Relaxed structures from a DFT study of Sb on Al's site at the antiphase boundary on (110) in AlAs (F-43m)

They can include metastable forms and reference structures, such as a clean host or a free molecule. Learned potentials proposed many of the starting structures, and made any amorphous part.

A guest at one site (Al107As108Sb), relaxed in r2SCAN:
216
Lattice="0 11.3577 0 -12.0466 0 0 0 0 36.3408" pbc="T T T"
Al -10.027 3.052 0.917
Al -6.017 3.053 0.899
Al -1.997 3.061 0.903
As -12.033 4.473 0.888
As -8.02 4.475 0.87
As -4.01 4.471 0.884
Al -10.025 8.741 0.895
Al -1.994 8.736 0.902
Al -6.001 8.756 0.889
As -12.034 10.158 0.896
As -8.019 10.161 0.889
As -3.992 10.167 0.879
Al -7.977 5.936 2.836
Al -12.033 0.23 2.891
Al -8.026 0.225 2.89
Al -4.009 0.226 2.88
As -6.015 1.64 2.923
As -1.996 1.637 2.926
Al -12.023 5.885 2.891
Al -4.006 5.892 2.882
As -10.019 7.312 2.904
As -1.992 7.293 2.907
As -5.986 7.353 2.907
As -10.029 1.647 2.955
As -7.96 4.553 4.815
As -0.05 10.055 4.823
Al -9.965 3.129 4.939
Al -5.997 3.079 4.935
Al -1.974 3.081 4.923
As -12.014 4.473 4.892
As -3.986 4.48 4.882
Al -10.015 8.735 4.915
Al -2.073 8.692 4.929
Al -6.043 8.777 4.93
As -8.05 10.194 4.9
As -4.019 10.158 4.865
As -5.882 1.519 6.889
As -2.037 1.546 6.923
As -10.044 7.22 6.874
As -6.032 7.245 6.887
As -2.028 7.187 6.899
Al -3.963 0.011 6.997
Al -7.968 0.142 7
Sb -11.765 0.221 6.951
Al -12.044 5.757 6.989
Al -8.024 5.765 6.974
Al -4.049 5.751 6.99
As -9.089 2.317 7.079
Al -8.112 4.085 8.861
As -6.045 2.69 9.045
Al -4.075 4.169 8.974
Al -0.058 4.198 8.992
As -10.053 8.398 9.033
Al -4.036 9.828 8.993
Al -0.05 9.793 8.973
Al -8.05 9.877 8.956
As -2.053 2.722 9.073
As -6.052 8.396 9.061
As -2.04 8.359 9.06
As -10.177 2.73 9.213
Al -6.038 1.183 11.019
Al -2.034 1.176 11.029
As -8.024 5.424 11.016
Al -10.022 6.84 11.01
Al -6.054 6.851 11.027
As -0.031 11.112 11.045
Al -10.062 1.154 11.074
As -4.031 5.457 11.071
As -0.014 5.471 11.091
Al -2.022 6.851 11.051
As -8.045 11.127 11.075
As -4.035 11.126 11.079
As -6.045 2.621 13.025
As -2.023 2.621 13.027
Al -8.049 4.055 13.037
As -10.051 8.291 13.014
As -6.038 8.297 13.03
As -2.034 8.298 13.042
Al -0.02 9.695 13.048
As -10.054 2.617 13.055
Al -4.037 4.034 13.059
Al -0.012 4.034 13.067
Al -8.045 9.71 13.065
Al -4.038 9.717 13.075
Al -6.041 1.203 15.044
Al -2.019 1.196 15.045
Al -10.051 6.876 15.04
Al -6.041 6.874 15.046
As -0.012 11.133 15.043
Al -10.052 1.198 15.062
As -8.047 5.454 15.056
As -4.032 5.454 15.061
As -0.014 5.459 15.065
Al -2.025 6.871 15.054
As -8.045 11.137 15.062
As -4.032 11.144 15.066
As -10.052 2.617 17.073
As -6.038 2.618 17.062
As -2.018 2.617 17.06
Al -8.045 4.04 17.059
Al -4.029 4.035 17.06
Al -0.012 4.039 17.064
As -10.051 8.296 17.056
As -6.035 8.295 17.061
As -2.021 8.297 17.063
Al -8.042 9.716 17.061
Al -4.029 9.718 17.062
Al -0.013 9.716 17.051
Al -10.049 1.197 19.082
Al -6.034 1.199 19.076
Al -2.017 1.198 19.074
As -8.042 5.46 19.06
As -4.025 5.458 19.06
As -0.01 5.461 19.063
Al -10.049 6.879 19.073
Al -6.033 6.877 19.076
Al -2.018 6.878 19.078
As -8.041 11.137 19.061
As -4.026 11.139 19.062
As -0.01 11.136 19.054
As -10.047 2.62 21.099
As -6.031 2.62 21.094
As -2.015 2.619 21.094
Al -8.039 4.037 21.058
Al -4.023 4.036 21.058
Al -0.008 4.037 21.06
As -10.047 8.299 21.093
As -6.03 8.298 21.095
As -2.016 8.299 21.096
Al -8.038 9.715 21.059
Al -4.024 9.716 21.059
Al -0.008 9.715 21.055
As -8.037 5.453 23.05
As -0.005 11.131 23.049
Al -10.044 1.178 23.101
Al -6.029 1.179 23.099
Al -2.013 1.179 23.098
As -4.021 5.452 23.05
As -0.005 5.453 23.052
Al -10.044 6.858 23.098
Al -6.028 6.857 23.099
Al -2.013 6.858 23.1
As -8.036 11.131 23.051
As -4.021 11.132 23.051
As -10.041 2.713 25.063
As -6.026 2.714 25.061
As -2.01 2.714 25.061
As -10.041 8.393 25.06
As -6.025 8.392 25.061
As -2.01 8.392 25.062
Al -8.034 4.174 25.152
Al -4.018 4.173 25.153
Al -0.002 4.173 25.154
Al -8.033 9.852 25.153
Al -4.018 9.852 25.153
Al -0.003 9.852 25.152
Al -8.03 0.083 27.134
Al -4.015 0.084 27.133
Al 0 0.083 27.134
Al -8.031 5.763 27.132
Al -4.015 5.762 27.134
Al 0.001 5.762 27.134
As -10.039 1.543 27.228
As -6.023 1.543 27.225
As -2.007 1.543 27.226
As -10.039 7.223 27.225
As -6.023 7.222 27.226
As -2.007 7.222 27.227
Al -10.036 3.077 29.19
Al -6.02 3.078 29.187
Al -2.004 3.078 29.188
As -12.043 4.483 29.238
As -8.028 4.482 29.234
As -4.012 4.483 29.237
Al -10.036 8.758 29.187
Al -6.02 8.757 29.187
Al -2.004 8.757 29.188
As -12.044 10.163 29.239
As -8.028 10.162 29.237
As -4.012 10.162 29.236
Al -12.041 0.221 31.231
Al -8.025 0.22 31.229
Al -4.009 0.22 31.227
As -10.033 1.637 31.196
As -6.017 1.637 31.192
As -2.002 1.638 31.194
Al -12.04 5.899 31.229
Al -8.026 5.9 31.223
Al -4.01 5.899 31.228
As -10.033 7.317 31.191
As -6.017 7.316 31.191
As -2.002 7.316 31.194
Al -10.031 3.058 33.215
Al -6.015 3.058 33.21
Al -1.998 3.061 33.211
As -12.037 4.478 33.229
As -8.023 4.476 33.219
As -4.008 4.477 33.228
Al -10.031 8.738 33.209
Al -6.015 8.737 33.209
Al -1.999 8.736 33.212
As -12.039 10.156 33.232
As -8.023 10.155 33.227
As -4.006 10.155 33.225
Al -12.035 0.222 35.232
Al -8.022 0.219 35.227
Al -4.001 0.224 35.22
As -10.028 1.641 35.234
As -6.013 1.637 35.223
As -1.995 1.644 35.228
Al -12.035 5.897 35.229
Al -8.021 5.896 35.216
Al -4.007 5.898 35.228
As -10.029 7.319 35.224
As -6.013 7.32 35.225
As -1.997 7.317 35.229

A guest at one site (Al107As108Sb), relaxed in r2SCAN:
216
Lattice="0 11.3577 0 -12.0466 0 0 0 0 36.3408" pbc="T T T"
Al -10.034 3.068 0.903
Al -6.026 3.057 0.889
Al -2.005 3.068 0.895
As -12.044 4.484 0.887
As -8.027 4.478 0.869
As -4.02 4.472 0.877
Al -10.03 8.744 0.896
Al -6.022 8.738 0.899
Al -2.01 8.729 0.918
As -8.026 10.16 0.882
As -4.012 10.156 0.876
As 0.001 10.155 0.878
Al -12.022 0.286 2.826
Al -8.036 0.222 2.881
Al -4.037 0.231 2.862
As -2.014 1.644 2.92
As -10.018 1.672 2.932
As -6.033 1.651 2.914
Al -8.029 5.881 2.876
Al -4.026 5.895 2.871
Al -0.004 5.909 2.888
As -10.027 7.308 2.903
As -6.033 7.312 2.912
As -2.028 7.304 2.934
As -11.976 10.045 4.674
As -4.052 10.176 4.836
Al -6.028 3.079 4.933
Al -1.968 3.147 4.871
As -11.987 4.486 4.87
As -8.03 4.482 4.875
As -4.017 4.487 4.872
Al -9.941 8.726 4.916
Al -6.035 8.768 4.905
Al -2.041 8.782 4.946
As -8.012 10.196 4.896
Al -10.003 3.015 5.027
As -10.254 1.451 6.924
As -6.084 1.545 6.888
As -2.195 1.723 6.928
As -10.025 7.208 6.883
As -6.011 7.237 6.877
As -1.991 7.2 6.898
Sb -0.982 10.765 6.943
Al -4.081 0.074 6.959
Al -8.152 0.177 6.974
Al -12.033 5.744 6.98
Al -8.001 5.757 6.975
Al -4.014 5.761 6.979
Al -4 9.844 8.948
Al -8.001 9.91 8.926
As -10 2.712 9.026
Al -11.978 4.184 8.981
Al -8.014 4.175 8.96
Al -4.024 4.199 8.982
As -9.974 8.382 9.045
As -6.022 8.403 9.047
As -6.01 2.715 9.051
As -1.982 2.788 9.116
As -2.042 8.299 9.114
Al -12.031 9.69 9.15
Al -10.001 1.222 10.996
Al -6.018 1.184 11.012
Al -2.025 1.194 11.028
Al -10.026 6.858 11.035
Al -6.033 6.877 11.022
As -4.046 5.446 11.099
As -12.031 5.454 11.088
As -8.024 5.455 11.069
Al -2.022 6.803 11.078
As -8.023 11.134 11.065
As -4.011 11.128 11.056
As -12.031 11.179 11.065
As -10.028 2.618 13.032
As -6.025 2.612 13.03
As -2.001 2.627 13.034
As -10.031 8.314 13.026
As -6.019 8.312 13.029
As -2.001 8.306 13.034
Al -12.03 4.035 13.071
Al -8.025 4.042 13.063
Al -4.024 4.027 13.079
Al -12.04 9.725 13.055
Al -8.022 9.731 13.063
Al -4.009 9.724 13.059
Al -10.031 1.204 15.049
Al -10.034 6.886 15.045
Al -6.018 6.886 15.046
Al -6.021 1.201 15.051
Al -2.004 1.204 15.05
As -12.04 5.465 15.064
As -8.026 5.468 15.059
As -4.01 5.466 15.065
Al -2.001 6.884 15.054
As -12.041 11.145 15.055
As -8.027 11.142 15.067
As -4.01 11.144 15.06
As -10.034 2.624 17.062
As -6.018 2.625 17.062
As -2.002 2.625 17.063
Al -12.041 4.045 17.064
Al -8.026 4.046 17.06
Al -4.011 4.046 17.065
As -10.034 8.302 17.061
As -6.018 8.302 17.062
As -2.003 8.303 17.066
Al -12.041 9.722 17.058
Al -8.026 9.721 17.064
Al -4.011 9.723 17.061
Al -10.034 1.205 19.077
Al -6.019 1.206 19.077
Al -2.003 1.205 19.077
As -12.042 5.465 19.063
As -8.026 5.466 19.06
As -4.01 5.466 19.064
Al -10.034 6.883 19.077
Al -6.018 6.883 19.077
Al -2.003 6.884 19.08
As -12.041 11.144 19.057
As -8.026 11.144 19.062
As -4.011 11.145 19.06
As -10.034 2.625 21.095
As -6.019 2.626 21.095
As -2.003 2.625 21.095
Al -12.042 4.042 21.061
Al -8.027 4.042 21.058
Al -4.011 4.042 21.061
As -10.034 8.305 21.094
As -6.019 8.305 21.095
As -2.003 8.305 21.096
Al -12.042 9.722 21.057
Al -8.026 9.721 21.06
Al -4.011 9.722 21.058
As -8.027 5.458 23.049
As -12.042 11.137 23.048
As -4.011 11.137 23.049
Al -10.034 1.184 23.1
Al -6.019 1.184 23.099
Al -2.003 1.184 23.099
As -12.042 5.458 23.051
As -4.011 5.458 23.051
Al -10.035 6.863 23.099
Al -6.019 6.863 23.099
Al -2.003 6.863 23.1
As -8.027 11.137 23.051
As -10.035 2.718 25.061
As -6.019 2.718 25.06
As -2.004 2.718 25.061
As -10.035 8.397 25.06
As -6.019 8.397 25.06
As -2.004 8.397 25.061
Al -12.043 4.178 25.153
Al -8.027 4.178 25.152
Al -4.011 4.178 25.153
Al -12.043 9.857 25.151
Al -8.027 9.857 25.153
Al -4.012 9.857 25.152
Al -12.043 0.088 27.132
Al -8.028 0.087 27.133
Al -4.012 0.088 27.132
Al -12.043 5.766 27.134
Al -8.028 5.767 27.132
Al -4.012 5.766 27.133
As -10.035 1.547 27.225
As -6.02 1.547 27.224
As -2.004 1.547 27.225
As -10.035 7.226 27.224
As -6.02 7.226 27.224
As -2.004 7.226 27.225
Al -10.036 3.081 29.188
Al -6.02 3.082 29.186
Al -2.005 3.082 29.187
As -12.043 4.486 29.236
As -8.028 4.486 29.233
As -4.012 4.486 29.235
Al -10.036 8.76 29.187
Al -6.02 8.76 29.187
Al -2.004 8.76 29.188
As -12.043 10.165 29.234
As -8.028 10.165 29.235
As -4.012 10.165 29.234
Al -12.044 0.224 31.225
Al -8.028 0.223 31.227
Al -4.012 0.224 31.225
As -10.036 1.64 31.192
As -6.02 1.64 31.189
As -2.005 1.641 31.191
Al -12.044 5.901 31.228
Al -8.028 5.901 31.225
Al -4.013 5.902 31.227
As -10.036 7.318 31.189
As -6.021 7.318 31.19
As -2.005 7.318 31.192
Al -10.037 3.06 33.213
Al -6.021 3.061 33.208
Al -2.005 3.062 33.211
As -12.044 4.48 33.227
As -8.029 4.479 33.222
As -4.013 4.479 33.224
Al -10.037 8.739 33.207
Al -6.02 8.74 33.208
Al -2.005 8.738 33.212
As -12.044 10.156 33.22
As -8.029 10.157 33.223
As -4.012 10.157 33.22
Al -12.044 0.219 35.218
Al -8.031 0.221 35.222
Al -4.012 0.219 35.219
As -10.039 1.642 35.228
As -6.021 1.636 35.218
As -2.005 1.641 35.225
Al -8.028 5.904 35.219
Al -4.012 5.901 35.224
Al 0.001 5.901 35.227
As -10.038 7.322 35.223
As -6.02 7.322 35.222
As -2.005 7.323 35.23

A guest at one site (Al107As108Sb), relaxed in r2SCAN:
216
Lattice="0 11.3577 0 -12.0466 0 0 0 0 36.3408" pbc="T T T"
Al -10.045 3.008 0.934
Al -6.022 2.992 0.883
Al -2.001 3.008 0.935
As -8.02 4.409 0.869
As -4.025 4.409 0.87
As 0.001 4.433 0.896
Al -10.039 8.704 0.89
Al -6.023 8.727 0.899
Al -2.007 8.705 0.89
As -8.038 10.135 0.893
As -4.008 10.135 0.893
As 0.001 10.127 0.852
Al -7.99 5.856 2.838
Al -4.054 5.856 2.838
Al 0 0.141 2.883
Al -8.037 0.196 2.898
Al -4.008 0.196 2.899
As -6.023 1.605 2.927
Al 0.001 5.858 2.891
As -10 7.228 2.865
As -2.045 7.229 2.865
As -6.023 7.321 2.919
As -10.053 1.598 2.981
As -1.992 1.599 2.983
As -12.044 9.773 4.607
Al -6.023 3.072 4.915
As -8.01 4.497 4.86
As -4.036 4.497 4.86
As 0 4.451 4.902
Al -9.963 8.624 4.878
Al -2.08 8.626 4.878
Al -6.022 8.768 4.932
As -8.046 10.155 4.904
As -3.998 10.156 4.905
Al -10.006 3.091 4.965
Al -2.041 3.09 4.968
Sb -0.003 0.249 6.648
As -6.025 1.557 6.88
As -10.024 7.184 6.891
As -6.023 7.239 6.898
As -2.022 7.184 6.891
Al -7.974 0.086 7.015
Al -4.073 0.089 7.016
As -9.773 1.736 7.041
As -2.277 1.741 7.047
Al -8.004 5.749 6.981
Al -4.043 5.749 6.981
Al 0 5.749 6.988
Al -0.001 9.913 8.851
Al -7.987 4.223 8.999
Al -4.063 4.225 9
Al -0.001 4.22 9.008
As -10.053 8.441 9.006
As -1.996 8.441 9.006
Al -8.013 9.866 8.979
Al -4.035 9.866 8.979
As -6.025 2.708 9.058
As -6.024 8.395 9.073
As -9.998 2.834 9.186
As -2.053 2.839 9.192
Al -6.024 1.197 11.027
Al -10.044 6.922 11.011
Al -2.005 6.922 11.011
As -0.001 11.177 10.977
Al -10.026 1.219 11.051
Al -2.023 1.22 11.053
As -8.025 5.524 11.087
As -4.024 5.525 11.088
As -0.001 5.517 11.091
Al -6.025 6.916 11.066
As -8.034 11.152 11.079
As -4.014 11.152 11.08
As -10.042 2.659 13.048
As -6.024 2.66 13.019
As -2.006 2.659 13.05
As -10.042 8.345 13.024
As -2.007 8.345 13.024
Al -0.001 9.762 13.007
Al -8.034 4.081 13.061
Al -4.015 4.081 13.061
Al -0.001 4.08 13.071
As -6.025 8.355 13.059
Al -8.035 9.758 13.081
Al -4.014 9.758 13.081
Al -6.024 1.242 15.045
Al -10.042 6.915 15.043
Al -2.006 6.914 15.043
As -0.001 11.17 15.027
Al -10.043 1.236 15.06
Al -2.005 1.236 15.061
As -8.034 5.494 15.064
As -4.014 5.494 15.065
As -0.001 5.495 15.07
Al -6.024 6.911 15.058
As -8.033 11.182 15.073
As -4.016 11.182 15.073
Al -0.001 9.747 17.038
As -10.042 2.649 17.073
As -2.007 2.649 17.074
As -6.024 2.652 17.064
Al -8.034 4.07 17.063
Al -4.015 4.07 17.064
Al -0.001 4.071 17.069
As -10.039 8.328 17.059
As -6.024 8.327 17.071
As -2.009 8.328 17.059
Al -8.031 9.749 17.065
Al -4.017 9.748 17.065
As -0.001 11.158 19.048
Al -10.041 1.221 19.081
Al -6.024 1.223 19.076
Al -2.007 1.221 19.082
As -8.033 5.484 19.065
As -4.015 5.484 19.065
As -0.001 5.486 19.067
Al -10.04 6.904 19.075
Al -6.024 6.901 19.082
Al -2.008 6.904 19.075
As -8.032 11.162 19.067
As -4.016 11.162 19.067
Al -0.001 9.732 21.05
As -10.04 2.636 21.1
As -6.024 2.637 21.097
As -2.008 2.636 21.101
Al -8.032 4.053 21.06
Al -4.015 4.053 21.06
Al -0.001 4.054 21.062
As -10.039 8.316 21.096
As -6.024 8.315 21.102
As -2.009 8.316 21.096
Al -8.031 9.732 21.062
Al -4.017 9.732 21.062
As 0 11.14 23.046
Al -10.04 1.188 23.102
Al -6.024 1.188 23.1
Al -2.008 1.188 23.102
As -8.032 5.462 23.053
As -4.015 5.462 23.053
As 0 5.462 23.055
Al -10.04 6.867 23.098
Al -6.024 6.866 23.102
Al -2.008 6.867 23.098
As -8.031 11.141 23.055
As -4.016 11.141 23.055
As -10.039 2.715 25.066
As -6.024 2.716 25.063
As -2.008 2.715 25.066
As -10.039 8.394 25.062
As -6.024 8.393 25.066
As -2.008 8.394 25.062
Al 0 9.854 25.148
Al -8.031 4.175 25.154
Al -4.016 4.175 25.154
Al 0 4.175 25.155
Al -8.031 9.853 25.155
Al -4.016 9.853 25.155
Al -8.031 0.077 27.137
Al -4.015 0.077 27.137
Al 0 0.079 27.13
Al -8.031 5.757 27.136
Al -4.016 5.757 27.136
Al 0 5.756 27.138
As -10.039 1.537 27.227
As -6.023 1.536 27.224
As -2.008 1.537 27.227
As -10.039 7.216 27.224
As -6.023 7.216 27.227
As -2.008 7.216 27.224
Al -10.038 3.064 29.194
Al -6.023 3.063 29.189
Al -2.008 3.064 29.194
As -8.03 4.468 29.234
As -4.016 4.468 29.234
As 0 4.467 29.237
Al -10.039 8.744 29.188
Al -6.023 8.745 29.193
Al -2.007 8.744 29.188
As -8.031 10.149 29.237
As -4.015 10.149 29.237
As 0 10.149 29.229
Al -8.032 0.199 31.233
Al -4.014 0.199 31.233
Al 0 0.201 31.223
As -10.038 1.618 31.198
As -6.023 1.614 31.189
As -2.008 1.618 31.199
Al -8.03 5.879 31.228
Al -4.016 5.878 31.228
Al 0 5.876 31.231
As -10.039 7.293 31.186
As -6.023 7.296 31.193
As -2.007 7.293 31.186
Al -10.038 3.035 33.222
Al -6.023 3.03 33.209
Al -2.008 3.035 33.222
As -8.028 4.451 33.223
As -4.017 4.451 33.223
As 0 4.451 33.23
Al -10.04 8.705 33.207
Al -6.023 8.708 33.218
Al -2.006 8.705 33.207
As -8.033 10.124 33.227
As -4.012 10.124 33.227
As 0 10.125 33.21
Al -8.038 0.185 35.226
Al -4.007 0.185 35.226
Al 0.001 0.189 35.205
As -10.04 1.611 35.237
As -6.023 1.589 35.208
As -2.005 1.611 35.238
Al -8.03 5.86 35.228
Al -4.016 5.86 35.228
Al 0.001 5.862 35.236
As -10.037 7.282 35.22
As -6.023 7.287 35.236
As -2.008 7.282 35.22

A guest at one site (Al107As108Sb), relaxed in r2SCAN:
216
Lattice="0 11.3577 0 -12.0466 0 0 0 0 36.3408" pbc="T T T"
Al -10.04 3.128 0.852
Al -6.019 3.086 0.891
Al -2.013 3.086 0.891
As -8.02 4.516 0.854
As -4.016 4.508 0.881
As -0.012 4.516 0.854
Al -10.04 8.784 0.883
Al -6.007 8.795 0.873
Al -2.025 8.795 0.873
As -8.03 10.197 0.875
As -4.016 10.222 0.858
As -0.002 10.197 0.874
As -10.04 1.644 2.817
Al -8.008 5.998 2.798
Al -0.024 5.998 2.798
Al -8.014 0.234 2.892
Al -4.016 0.236 2.89
Al -0.019 0.234 2.892
As -6.02 1.663 2.914
As -2.012 1.663 2.914
Al -4.016 5.933 2.877
As -10.04 7.368 2.897
As -5.998 7.386 2.887
As -2.035 7.386 2.887
As -7.862 4.663 4.8
As -0.171 4.664 4.799
Al -5.996 3.099 4.917
Al -2.036 3.099 4.917
As -4.016 4.514 4.877
Al -10.04 8.769 4.935
Al -6.026 8.765 4.939
Al -2.006 8.765 4.939
As -8.034 10.175 4.885
As -4.016 10.173 4.886
As 0.001 10.175 4.885
Sb -10.04 3.074 5.108
As -6.024 1.556 6.883
As -2.008 1.556 6.883
As -10.04 7.217 6.888
As -6.019 7.217 6.912
As -2.013 7.217 6.912
Al -4.016 0.088 6.995
Al -8.024 5.767 6.993
Al -4.016 5.754 7.001
Al -0.009 5.767 6.993
Al -7.911 11.32 7.058
Al -0.121 11.321 7.058
As -10.039 1.124 7.28
Al -12.026 4.126 8.954
Al -8.053 4.126 8.954
Al -4.016 4.152 8.977
Al -7.967 9.77 9.019
Al -4.016 9.838 8.982
Al -0.065 9.771 9.019
As -6.026 2.696 9.063
As -2.007 2.696 9.063
As -5.976 8.323 9.112
As -2.056 8.323 9.112
As -10.039 8.386 9.057
As -10.04 2.645 9.16
Al -6.029 1.153 11.03
Al -2.004 1.153 11.03
Al -10.039 6.836 11.014
Al -10.04 1.145 11.099
As -12.039 5.416 11.061
As -8.04 5.416 11.061
As -4.016 5.379 11.107
Al -6.008 6.789 11.053
Al -2.024 6.789 11.053
As -8.03 11.103 11.088
As -4.016 11.116 11.082
As -0.002 11.103 11.088
As -6.034 2.589 13.039
As -1.999 2.589 13.039
As -10.039 8.273 13.026
As -6.022 8.267 13.034
As -2.01 8.267 13.034
As -10.039 2.594 13.086
Al -12.042 4.013 13.068
Al -8.037 4.013 13.068
Al -4.016 3.984 13.095
Al -8.029 9.687 13.074
Al -4.016 9.688 13.066
Al -0.003 9.687 13.074
Al -10.039 6.859 15.048
Al -10.039 1.173 15.085
Al -6.029 1.171 15.055
Al -2.004 1.171 15.055
As -8.031 5.443 15.063
As -4.016 5.436 15.072
As -0.002 5.443 15.063
Al -6.022 6.857 15.057
Al -2.011 6.857 15.057
As -8.033 11.11 15.074
As -4.016 11.116 15.063
As 0.001 11.11 15.074
As -10.039 2.606 17.084
As -6.025 2.602 17.064
As -2.008 2.602 17.064
Al -8.031 4.024 17.064
Al -4.016 4.021 17.07
Al -0.001 4.024 17.064
As -10.039 8.279 17.064
As -6.022 8.281 17.068
As -2.011 8.281 17.068
Al -8.031 9.697 17.072
Al -4.016 9.703 17.066
Al -0.001 9.697 17.072
Al -10.039 1.189 19.092
Al -6.025 1.19 19.079
Al -2.007 1.19 19.079
As -4.016 5.449 19.066
As -8.031 5.451 19.061
As -0.002 5.451 19.061
Al -10.039 6.866 19.079
Al -6.023 6.867 19.082
Al -2.01 6.867 19.082
As -8.032 11.129 19.066
As -4.016 11.131 19.062
As 0 11.129 19.065
As -10.039 2.619 21.102
As -6.024 2.617 21.095
As -2.008 2.617 21.095
Al -8.031 4.034 21.06
Al -4.016 4.032 21.063
Al -0.001 4.034 21.06
As -10.039 8.296 21.094
As -6.023 8.296 21.096
As -2.009 8.296 21.096
Al -8.031 9.711 21.062
Al -4.016 9.713 21.059
Al -0.001 9.711 21.062
As -8.031 5.457 23.047
As -4.016 5.456 23.049
As -0.001 5.457 23.047
As -8.032 11.134 23.049
As -4.016 11.135 23.047
As -0.001 11.134 23.049
Al -10.039 1.181 23.102
Al -6.024 1.181 23.099
Al -2.008 1.181 23.099
Al -10.039 6.86 23.098
Al -6.023 6.86 23.099
Al -2.009 6.86 23.099
As -10.04 2.723 25.057
As -6.024 2.723 25.056
As -2.008 2.723 25.056
Al -8.032 4.182 25.149
Al -0.001 4.182 25.149
As -10.04 8.402 25.056
As -6.024 8.402 25.057
As -2.009 8.402 25.057
Al -4.016 9.861 25.149
Al -4.016 4.182 25.151
Al -8.031 9.86 25.152
Al -0.001 9.86 25.151
Al -8.031 0.099 27.128
Al -4.016 0.099 27.125
Al -0.001 0.099 27.128
Al -8.032 5.778 27.124
Al -4.016 5.777 27.128
Al -0.001 5.778 27.124
As -10.04 1.557 27.221
As -6.024 1.558 27.221
As -2.008 1.558 27.221
As -10.04 7.237 27.221
As -6.024 7.236 27.222
As -2.009 7.236 27.222
Al -10.04 3.099 29.175
Al -6.024 3.099 29.178
Al -2.008 3.099 29.178
As -8.032 4.503 29.227
As -4.016 4.503 29.232
As -0.001 4.503 29.227
Al -10.04 8.779 29.177
Al -6.023 8.778 29.177
Al -2.009 8.778 29.177
As -8.031 10.182 29.232
As -4.016 10.183 29.229
As -0.001 10.182 29.232
Al -8.031 0.245 31.219
Al -4.016 0.247 31.215
Al -0.001 0.245 31.219
As -10.04 1.66 31.179
As -6.024 1.663 31.184
As -2.008 1.663 31.184
Al -8.032 5.929 31.21
Al -4.016 5.926 31.218
Al -0.001 5.929 31.21
As -10.04 7.344 31.183
As -6.023 7.343 31.183
As -2.009 7.343 31.183
Al -10.04 3.091 33.186
Al -6.025 3.093 33.195
Al -2.007 3.093 33.195
As -8.033 4.51 33.207
As -4.016 4.508 33.218
As 0 4.51 33.207
Al -10.04 8.769 33.199
Al -6.022 8.769 33.197
Al -2.01 8.769 33.197
As -8.031 10.186 33.221
As -4.016 10.188 33.214
As -0.001 10.186 33.221
Al -8.031 0.258 35.214
Al -4.016 0.269 35.2
Al -0.001 0.258 35.214
As -10.04 1.678 35.203
As -6.027 1.68 35.21
As -2.006 1.68 35.21
Al -8.028 5.937 35.198
Al -4.016 5.929 35.218
Al -0.005 5.937 35.198
As -10.04 7.353 35.215
As -6.02 7.355 35.213
As -2.012 7.355 35.213
